Relaxed structures: amorphous Hf50La38Al12 oxide

A learned potential made each cell by melting and quenching, and DFT then relaxed it at 0 K.

A cell of the glass, with its volume free (Al4Hf18La14O63), relaxed in r2SCAN+rVV10:
99
Lattice="11.0661 0 0 0 11.0661 0 0 0 11.0661" pbc="T T T"
O 2.726 7.928 0.076
La 10.443 2.582 0.212
O 4.417 2.123 0.344
O 8.924 4.548 0.507
O 7.988 7.069 0.507
O 7.895 10.026 0.57
La 6.891 3.061 0.757
O 0.061 7.193 0.826
Hf 1.915 6.294 1.017
O 5.623 8.702 1.032
O 4.223 10.707 1.148
O 10.522 0.378 1.32
O 1.687 10.014 1.411
O 6.476 0.795 1.502
O 2.532 4.331 1.536
O 6.405 5.362 1.582
Hf 3.515 8.899 1.701
Al 8.226 5.569 1.765
O 3.785 6.73 1.935
Hf 7.576 8.418 1.979
Hf 8.596 0.155 2.124
O 8.638 2.153 2.102
O 9.574 9.196 2.092
O 2.527 1.495 2.326
Hf 4.624 1.312 2.371
O 0.299 2.731 2.676
Al 2.004 3.159 2.768
O 8.836 6.894 2.849
Hf 0.829 0.238 2.899
O 5.176 3.221 2.867
Hf 10.739 7.758 2.933
O 1.241 6.452 2.956
Hf 5.143 5.763 3.134
O 8.408 4.431 3.21
O 6.206 7.469 3.287
O 7.564 10.011 3.517
O 3.341 9.135 3.699
O 0.622 9.386 3.728
O 9.995 0.643 3.811
Hf 9.601 2.872 3.757
O 5.154 0.709 4.176
O 2.473 3.656 4.357
La 5.502 9.4 4.706
O 1.809 0.389 4.777
O 6.191 5.104 4.799
O 3.844 6.329 4.862
O 10.456 7.297 4.911
La 8.443 6.019 5.027
La 6.117 2.727 5.087
O 10.369 4.24 5.059
La 1.394 5.61 5.191
O 8.381 2.212 5.288
Hf 1.961 9.532 5.288
La 8.963 10.851 5.752
O 6.546 7.426 5.997
La 2.513 2.335 6.308
Hf 5.077 6.107 6.347
O 1.568 7.723 6.511
O 3.644 9.671 6.471
O 0.127 9.893 6.554
O 0.312 1.8 6.849
O 5.118 4.223 6.93
O 6.292 10.114 6.883
O 4.843 1.662 6.975
Hf 10.575 7.824 6.999
O 8.769 8.736 6.979
La 9.852 3.452 7.217
O 9.746 5.971 7.185
O 1.511 4.36 7.262
Hf 6.992 8.305 7.803
Hf 4.59 10.893 7.783
O 9.124 0.608 7.91
O 2.515 0.614 7.997
O 7.429 2.926 8.028
Hf 0.476 0.216 8.053
O 4.807 7.213 8.07
Hf 5.413 3.042 8.458
O 3.384 3.281 8.824
O 7.441 6.59 8.798
La 2.551 7.967 8.775
Al 7.87 1.389 8.874
Al 1.537 4.079 9.028
O 10.909 7.772 8.969
O 6.129 0.926 9.257
O 10.809 4.103 9.312
O 1.369 9.797 9.331
O 6.598 9.072 9.582
O 4.215 10.158 9.611
La 9.528 6.076 9.801
O 0.054 0.755 9.889
O 5.413 4.32 10.131
O 2.225 5.449 10.117
O 8.4 1.852 10.449
O 1.718 2.826 10.491
La 5.861 6.788 10.492
La 2.496 0.496 10.624
Hf 3.496 3.753 10.85
La 10.687 9.499 10.946
Hf 5.957 10.468 10.933

A cell of the glass, with its volume free (Al5Hf18La13O63), relaxed in r2SCAN+rVV10:
99
Lattice="11.1877 0 0 0 11.1877 0 0 0 11.1877" pbc="T T T"
O 3.597 7.059 0.126
O 3.338 10.859 0.203
Hf 0.981 3.019 0.267
Hf 1.687 6.083 0.251
Hf 1.394 10.726 0.316
O 10.548 9.87 0.436
O 2.551 4.249 0.697
O 5.204 1.942 0.765
Hf 7.257 1.623 0.871
Hf 7.404 9.573 0.981
O 0.98 1.22 1.343
O 6.108 8.184 1.395
La 9.258 5.458 1.458
Al 4.458 7.639 1.547
O 9.024 0.988 1.582
O 10.835 3.531 1.824
O 1.424 9.499 1.866
O 6.591 11.161 2.044
O 1.648 6.637 2.14
O 7.27 3.183 2.161
La 4.853 3.762 2.221
O 10.23 7.26 2.437
Hf 10.556 9.226 2.422
La 4.252 0.137 2.48
O 4.477 6.195 2.636
O 3.876 8.881 2.608
Hf 10.512 1.719 2.676
O 8.457 9.331 2.685
O 7.554 5.723 2.959
O 3.443 2.224 3.229
Al 2.847 6.075 3.264
Al 2.285 8.998 3.408
O 10.63 11.019 3.461
O 2.139 4.663 3.943
La 6.574 7.621 4.01
O 9.011 2.267 4.05
Hf 7.711 4.017 4.088
O 0.54 8.875 4.131
La 7.863 0.037 4.18
O 2.562 10.655 4.188
Al 2.248 2.949 4.293
O 0.715 1.98 4.404
O 2.587 7.396 4.406
O 5.797 3.631 4.481
La 0.145 6.453 4.451
O 5.616 0.206 4.605
O 9.578 4.924 4.761
Hf 0.753 10.768 5.169
O 6.901 5.975 5.495
O 9.635 7.427 5.691
O 7.592 9.377 5.692
O 4.822 8.211 5.815
O 2.994 2.942 5.883
La 10.203 2.876 6.045
O 10.056 10.712 5.973
La 4.119 0.931 6.074
O 7.977 3.681 6.238
Hf 2.977 7.577 6.38
O 1.832 9.263 6.38
Hf 8.587 5.883 6.573
La 5.763 4.238 6.775
O 1.415 6.272 6.773
Hf 9.336 9.059 6.811
O 1.359 0.422 7.035
La 5.975 9.228 7.44
O 4.138 6.021 7.527
O 10.236 5.127 7.572
O 7.987 7.697 7.737
O 6.53 0.356 7.829
O 0.564 2.996 7.777
La 2.594 3.864 7.96
O 10.929 8.303 8.015
Al 2.143 10.095 7.952
O 3.797 10.814 8.021
O 9.547 1.609 8.053
O 4.571 2.64 8.11
O 7.46 5.238 8.263
O 2.998 8.425 8.388
Hf 0.333 6.452 8.538
Hf 0.369 1.286 8.734
O 9.12 10.058 8.73
Hf 8.042 0.582 8.991
Hf 3.911 7.004 9.298
O 2.221 5.786 9.38
O 5.778 7.689 9.428
O 1.043 10.492 9.42
La 9.258 3.877 9.452
O 9.689 6.691 9.595
Hf 7.614 6.789 9.626
La 4.502 1.049 9.817
O 2.046 2.022 9.842
Hf 10.207 8.726 9.973
O 7.661 2.249 10.146
O 10.664 2.109 10.361
O 0.701 7.601 10.432
O 0.133 4.822 10.71
O 7.086 10.982 10.68
O 7.802 5.272 10.919
O 8.363 8.362 10.856

A cell of the glass, with its volume free (Al4Hf18La14O63), relaxed in r2SCAN+rVV10:
99
Lattice="11.1461 0 0 0 11.1461 0 0 0 11.1461" pbc="T T T"
Hf 5.176 2.117 0.019
O 7.295 1.804 0.087
O 0.19 8.15 0.069
O 9.637 3.284 0.192
O 0.796 5.069 0.247
O 10.777 0.138 0.716
O 5.51 6.409 0.692
O 2.411 10.497 0.695
Hf 1.489 1.123 0.903
O 5.805 9.338 1.043
Hf 6.905 11.002 1.005
O 3.389 1.961 1.056
La 9.215 8.372 1.11
Hf 8.003 3.433 1.26
O 5.831 3.531 1.379
Hf 1.674 8.635 1.539
O 3.44 4.87 1.652
O 9.76 6.048 1.741
Al 5.141 5.054 1.758
Al 0.29 5.488 1.85
O 5.767 1.024 2.246
Hf 5.777 7.78 2.301
O 8.757 1.767 2.428
O 1.36 6.803 2.375
O 3.718 8.266 2.419
O 10.971 9.327 2.407
O 8.26 10.293 2.365
Hf 10.088 0.22 2.6
O 0.566 1.477 2.739
O 7.703 7.43 2.729
Hf 4.122 2.129 3.051
O 7.826 4.368 3.255
O 5.312 5.934 3.278
O 11.072 4.622 3.397
O 2.464 3.098 3.491
O 1.922 9.549 3.542
Hf 9.233 5.777 3.757
La 2.802 5.509 3.893
Hf 3.869 9.683 3.917
O 5.733 8.939 4.01
O 3.799 0.505 4.147
O 5.271 3.326 4.147
La 7.351 1.905 4.366
O 9.88 7.597 4.376
Hf 0.254 8.853 4.412
Hf 0.68 2.8 4.486
O 10.105 10.456 4.474
La 7.921 9.135 4.716
Hf 6.225 5.016 4.922
O 1.491 7.232 5.217
O 7.633 6.455 5.273
O 9.809 2.505 5.351
O 0.985 1.232 5.65
O 7.745 0.207 5.738
O 1.733 4.125 5.656
O 3.625 9.129 5.842
O 9.847 5.244 5.901
O 4.684 5.659 5.985
O 7.218 3.632 6.106
Al 2.151 8.346 6.382
O 0.876 9.552 6.4
La 10.112 0.243 6.581
La 2.887 0.426 6.689
O 4.836 1.669 6.693
O 8.869 8.745 6.88
Hf 9.101 3.537 7.011
Hf 8.805 6.688 7.035
La 0.897 5.601 7.116
La 4.113 3.784 7.567
La 4.932 7.838 7.605
O 2.378 7.444 7.848
La 6.432 0.992 8.035
O 8.697 1.799 8.001
O 2.382 2.099 8.027
O 7.131 7.255 8.094
O 6.523 9.882 8.055
O 8.467 5.049 8.246
O 10.851 3.566 8.277
O 10.488 6.979 8.272
O 3.263 9.982 8.809
O 10.007 10.266 8.777
O 2.157 4.54 8.917
Hf 8.158 9.124 8.859
Al 1.259 2.999 8.975
O 4.955 5.637 9.024
La 0.835 8.906 9.207
O 5.191 2.767 9.369
O 5.336 8.155 9.849
Hf 6.552 6.344 10.012
La 9.593 1.25 10.179
La 9.887 5.354 10.223
O 8.299 7.556 10.257
O 0.921 1.953 10.353
Hf 4.143 9.591 10.539
O 5.286 0.192 10.635
O 8.08 10.352 10.588
La 2.952 5.813 10.729
O 2.745 8.123 10.95
O 7.615 4.949 11.048

A cell of the glass, with its volume free (Al4Hf18La14O63), relaxed in r2SCAN+rVV10:
99
Lattice="11.134 0 0 0 11.134 0 0 0 11.134" pbc="T T T"
Hf 5.351 4.579 0.049
La 8.726 5.874 0.213
Hf 1.008 7.635 0.333
O 10.013 8.406 0.411
La 10.426 1.928 0.503
O 3.517 3.612 0.609
O 6.157 0.914 0.658
Hf 1.966 10.792 0.856
O 2.568 6.546 0.953
La 4.489 7.957 0.986
O 8.673 10.546 1.063
O 6.066 6.098 1.272
Hf 4.479 1.795 1.465
O 11.047 6.153 1.485
O 3.909 10.348 1.451
O 1.046 9.117 1.676
O 5.744 3.41 1.766
O 0.111 0.202 1.901
O 2.447 1.531 1.921
O 8.507 2.082 1.851
La 1.841 4.612 2.015
Hf 10.171 9.474 2.21
Hf 7.337 0.378 2.325
O 10.879 3.3 2.527
O 8.563 5.067 2.577
O 6.338 9.811 2.774
O 8.884 7.81 2.867
Hf 6.105 5.019 3.025
O 5.104 1.053 3.251
O 4.115 4.978 3.298
Hf 10.239 6.389 3.32
O 4.198 8.172 3.268
Hf 8.948 3.208 3.396
Hf 4.311 10.172 3.486
O 8.957 10.432 3.634
O 2.322 10.391 3.827
La 1.189 1.395 3.855
O 11.108 8.238 3.892
O 1.034 5.639 4.111
O 7.702 1.32 4.214
O 7.029 3.76 4.375
O 6.224 6.438 4.504
La 7.375 8.72 4.6
O 10.093 2.423 4.942
La 3.672 6.584 4.858
O 9.671 5.247 4.987
Hf 1.091 9.292 5.149
O 0.039 10.976 5.164
Hf 9.264 0.521 5.29
O 5.373 10.216 5.293
O 1.7 3.141 5.427
La 5.755 1.806 5.51
O 3.297 0.964 5.725
Hf 0.306 4.516 5.703
O 2.978 8.74 5.882
La 7.565 5.236 6.092
O 4.15 3.418 6.529
O 8.587 10.154 6.46
Al 2.747 2.38 6.598
O 7.782 7.399 6.78
Hf 4.006 10.47 6.801
O 0.486 8.558 6.89
O 0.876 5.809 7.094
O 4.438 6.385 7.115
O 8.46 1.552 7.152
O 10.825 3.592 7.494
O 5.238 0.706 7.695
O 6.487 4.146 7.737
O 10.659 0.612 7.904
O 2.264 10.392 7.944
Al 9.921 2.213 7.966
La 9.87 7.545 7.966
Hf 4.505 4.629 8.086
Al 8.954 10.862 8.056
O 2.074 1.911 8.176
La 2.395 7.976 8.201
O 4.605 9.149 8.262
Al 1.152 0.406 8.596
La 6.165 7.53 8.567
O 2.598 4.432 8.799
Hf 0.512 4.876 8.963
O 9.707 9.576 9.043
La 7.085 2.356 9.239
O 9.785 5.429 9.295
O 7.64 10.956 9.314
O 9.364 2.392 9.603
O 4.781 3.185 9.624
O 0.824 6.852 9.592
O 4.857 6.002 9.8
O 8.16 7.496 9.757
La 5.156 10.802 9.923
Hf 2.669 2.744 10.045
O 1.043 0.629 10.364
O 0.898 3.618 10.631
O 7.198 4.23 10.624
O 2.397 9.024 10.649
Hf 8.359 9.377 10.555
O 6.279 8.947 10.721
O 3.545 1.055 10.804

A cell of the glass, with its volume free (Al5Hf18La13O63), relaxed in r2SCAN+rVV10:
99
Lattice="11.0596 0 0 0 11.0596 0 0 0 11.0596" pbc="T T T"
O 6.042 0.544 0.156
O 5.356 4.748 0.19
O 3.229 2.697 0.387
O 10.995 2.792 0.52
O 8.312 3.926 0.485
Hf 9.001 5.946 0.476
O 9.448 7.948 0.791
O 8.828 0.114 1.25
O 1.245 7.239 1.15
Hf 4.495 10.329 1.249
Al 10.51 10.643 1.233
O 7.173 6.371 1.293
La 1.165 4.716 1.355
O 0.866 0.501 1.661
O 6.012 2.868 1.747
Al 4.242 2.491 1.818
O 10.175 5.742 2.152
Hf 5.802 5.124 2.251
O 4.711 6.763 2.331
O 3.02 9.301 2.294
O 3.706 4.04 2.433
Hf 10.915 7.687 2.433
O 4.085 0.897 2.49
La 8.596 2.232 2.686
O 10.503 9.638 2.67
La 7.909 9.182 2.841
O 5.551 9.463 2.828
O 7.531 4.627 3.474
O 7.322 0.203 3.643
O 10.13 3.649 3.643
Hf 4.144 8.158 3.603
O 1.534 5.102 3.709
La 1.425 10.654 3.687
O 9.233 7.417 3.813
Hf 9.344 5.425 4.106
O 0.975 7.916 4.117
O 9.876 1.099 4.306
O 5.219 4.858 4.298
Hf 3.265 4.351 4.384
La 5.114 0.514 4.721
O 3.367 2.336 4.844
O 3.315 6.572 4.752
Al 1.487 6.42 5.03
O 7.102 2.149 5.094
O 3.395 9.762 5.075
O 5.717 8.03 5.189
O 8.589 9.514 5.27
Hf 6.657 4.037 5.379
Hf 8.333 0.475 5.457
O 10.846 5.796 5.544
La 10.734 3.086 5.802
O 8.59 4.544 5.89
La 10.497 8.226 6.127
O 0.706 10.208 6.079
O 2.306 4.361 6.289
Hf 7.083 8.672 6.454
O 6.616 10.651 6.612
O 1.268 1.594 6.7
O 5.094 3.277 6.697
O 1.729 7.16 6.722
O 9.399 1.413 6.881
Hf 3.055 2.508 6.949
La 4.207 6.936 6.915
O 6.483 5.371 6.981
O 8.513 7.272 6.954
Hf 2.556 10.106 6.996
O 3.866 0.561 7.213
Hf 10.867 0.301 7.739
Hf 8.39 5.464 7.814
O 9.7 9.738 8.011
Al 5.736 4.123 8.137
O 6.059 8.233 8.124
O 10.013 4.255 8.155
O 3.486 8.839 8.211
La 0.976 5.523 8.403
O 4.597 5.406 8.718
O 1.482 10.602 8.652
O 2.439 3.213 8.793
La 5.331 10.383 8.983
O 7.305 4.213 9.08
O 0.131 7.632 9.091
O 10.78 1.659 9.201
O 5.194 2.835 9.337
O 8.416 6.745 9.646
Hf 9.56 8.66 9.761
O 7.78 9.748 10.028
Hf 9.779 3.17 10.081
Hf 3.665 4.157 10.105
O 8.154 1.749 10.19
O 2.367 5.628 10.346
La 5.998 6.983 10.312
La 1.997 8.559 10.404
O 10.553 5.091 10.525
La 1.591 1.218 10.56
Hf 6.601 2.957 10.796
O 10.898 9.897 10.752
O 3.262 10.66 10.75
Al 7.77 0.18 10.905
O 5.035 8.857 10.938

A cell of the glass, with its volume free (Al4Hf18La14O63), relaxed in r2SCAN+rVV10:
99
Lattice="11.1223 0 0 0 11.1223 0 0 0 11.1223" pbc="T T T"
O 7.421 6.242 0.379
O 1.323 2.327 0.537
La 10.199 3.209 0.471
O 10.218 6.225 0.625
O 6.003 0.751 0.79
O 7.683 3.517 0.773
La 10.538 10.389 0.772
O 4.763 7.31 0.929
Al 8.813 7.254 0.934
O 8.661 8.995 0.923
O 2.061 10.456 1.136
Hf 5.593 2.619 1.401
O 5.48 4.776 1.816
Hf 0.87 6.13 1.777
La 6.365 9.84 1.876
O 1.349 8.033 1.973
O 2.825 5.281 2.139
Al 4.397 6.099 2.109
O 3.826 2.263 2.183
Hf 7.435 5.039 2.337
O 9.934 1.658 2.363
O 0.273 4.238 2.359
O 8.413 6.879 2.594
La 1.347 1.888 2.761
O 4.025 9.252 3.001
O 0.125 10.561 3.033
O 6.696 2.918 3.147
O 9.042 4.124 3.056
Hf 1.996 9.679 3.084
O 7.307 0.307 3.414
Hf 8.513 2.082 3.646
O 4.337 6.572 3.82
O 1.073 6.092 3.938
O 2.463 0.308 4.081
O 6.626 8.701 4.177
Hf 2.81 5.028 4.297
O 6.952 5.748 4.254
Hf 10.655 4.636 4.381
La 4.536 1.6 4.454
Hf 8.24 7.408 4.526
O 1.411 3.53 4.695
Hf 4.704 8.429 4.668
O 10.036 6.595 4.771
O 1.322 8.75 4.847
O 4.492 4.019 5.002
O 5.095 10.497 5.223
O 9.419 3.259 5.31
La 10.84 10.536 5.323
O 8.856 0.891 5.422
Al 5.875 4.998 5.405
O 8.757 9.305 5.416
Hf 7.137 10.724 5.357
O 2.599 6.124 5.907
Hf 0.735 7.073 5.92
O 6.548 1.556 6.058
O 3.405 1.822 6.432
O 8.072 7.091 6.5
O 3.93 8.423 6.479
O 7.038 4.191 6.561
O 0.107 5.175 6.559
O 5.416 6.151 6.69
Hf 8.246 2.466 6.8
La 3.5 10.66 7.14
O 1.104 10.851 7.071
O 10.574 8.318 7.174
La 1.086 3.129 7.412
O 7.093 10.158 7.362
Hf 8.564 8.834 7.541
Hf 3.572 6.693 7.653
Hf 7.243 5.879 7.791
O 9.963 1.977 7.859
La 4.715 2.891 7.898
O 1.624 7.465 7.947
O 3.168 4.826 8.32
O 9.593 10.301 8.523
Hf 0.637 9.519 8.576
O 7.19 2.48 8.712
O 4.765 0.665 8.847
O 7.612 7.656 8.949
O 2.582 2.391 9.017
O 8.572 4.883 8.97
Al 10.09 0.784 9.128
O 2.567 9.819 9.215
O 5.948 5.453 9.309
La 10.92 6.226 9.305
O 4.287 7.502 9.357
La 6.808 0.168 9.65
O 0.392 4.108 9.621
O 0.484 0.186 9.778
Hf 7.083 3.977 10.075
O 0.197 8.549 10.284
Hf 5.996 7.373 10.384
La 2.819 0.709 10.509
O 9.197 1.111 10.597
O 5.18 3.2 10.593
La 2.674 4.125 10.608
O 6.079 9.324 10.736
O 1.676 6.176 11.008
La 2.666 8.319 11.015
